Relaxed point defects in Cu2WMoO8 (P-1)

Each is one defect in a periodic cell, named by the atoms that it adds and removes. Nearby atoms may have rearranged, and its site needn't be the most stable one. Unless it was free, the lattice is the bulk crystal's, which may come from another functional.

One O vacancy (Cu16Mo8O63W8, net moment 1 μB), relaxed in r2SCAN:
95
Lattice="8.5794 -5.7978 -0.0099 0.3708 5.5692 9.7242 -1.0302 -0.4827 19.4389" pbc="T T T"
O 7.531 -5.18 2.719
O 3.088 -2.1 2.729
Cu 6.376 -3.921 3.618
Mo 4.279 -1.204 3.661
O 5.383 -2.414 4.427
O 0.858 0.371 4.574
O 3.326 -0.716 5.079
O 7.393 -3.712 5.296
Cu 6.459 -2.122 6.053
W -0.064 0.831 6.07
O 5.261 -0.873 6.918
O 1.117 1.831 6.932
O 7.254 -5.283 7.571
O 2.814 -2.273 7.576
O 7.579 -2.226 7.615
O 3.412 0.49 7.621
Cu 6.203 -3.896 8.409
Mo 3.955 -1.251 8.438
W 8.768 -1.207 8.454
Cu 2.227 1.731 8.509
O 5.165 -2.436 9.204
O 1.296 3.323 9.247
O 0.552 0.223 9.437
O 5.327 0.294 9.469
O 3.064 -0.815 9.901
O 7.836 -0.739 9.928
O 7.115 -3.825 10.138
O 3.241 1.921 10.178
Cu 6.154 -2.27 10.888
W -0.363 0.697 10.927
Mo 4.454 0.728 10.94
Cu 2.246 3.418 10.958
O 4.98 -1.015 11.754
O 0.834 1.707 11.763
O 5.595 1.76 11.786
O 1.159 4.782 11.785
O 6.959 -5.417 12.43
O 7.289 -2.345 12.448
O 2.558 -2.431 12.47
O 3.146 0.361 12.465
Cu 5.8 -4.141 13.276
Mo 3.691 -1.374 13.292
W 8.482 -1.345 13.291
Cu 1.955 1.606 13.333
O 4.893 -2.569 14.027
O 1.035 3.207 14.072
O 0.328 0.127 14.276
O 5.102 0.171 14.313
O 2.849 -0.896 14.79
O 7.568 -0.874 14.784
O 6.877 -3.962 14.977
O 3.024 1.856 14.968
Cu 5.97 -2.393 15.663
Mo 4.185 0.678 15.733
Cu 2.052 3.406 15.742
W -0.588 0.598 15.767
O 4.8 -1.155 16.596
O 0.631 1.58 16.608
O 5.353 1.627 16.636
O 0.881 4.666 16.64
O 6.769 -5.533 17.309
O 7.044 -2.473 17.273
O 2.991 0.262 17.292
O 2.246 -2.519 17.377
Mo 3.558 -1.539 17.96
Cu 5.606 -4.245 18.167
W 8.205 -1.466 18.158
Cu 1.739 1.505 18.175
O 4.691 -2.648 18.888
O 0.745 3.085 18.915
O 0.132 -0.009 19.18
O 3.074 -0.778 19.547
O 7.213 -0.975 19.607
O 2.747 1.711 19.83
O 6.604 -4.083 19.854
Cu 5.639 -2.474 20.616
W -0.845 0.485 20.634
Cu 1.794 3.29 20.598
Mo 3.612 0.498 20.905
O 5.053 1.389 21.334
O 0.307 1.517 21.491
O 0.582 4.544 21.501
O 4.434 -1.23 21.572
O 6.732 -2.591 22.21
O 2.496 0.208 22.288
W 7.929 -1.565 23.024
Cu 1.298 1.407 23.167
O 0.463 3.009 23.857
O 4.496 -0.105 24.02
O 7.023 -1.082 24.526
O 2.443 1.564 24.799
Mo 3.646 0.371 25.524
Cu 1.507 3.139 25.503
O 4.806 1.412 26.338
O 0.392 4.435 26.369
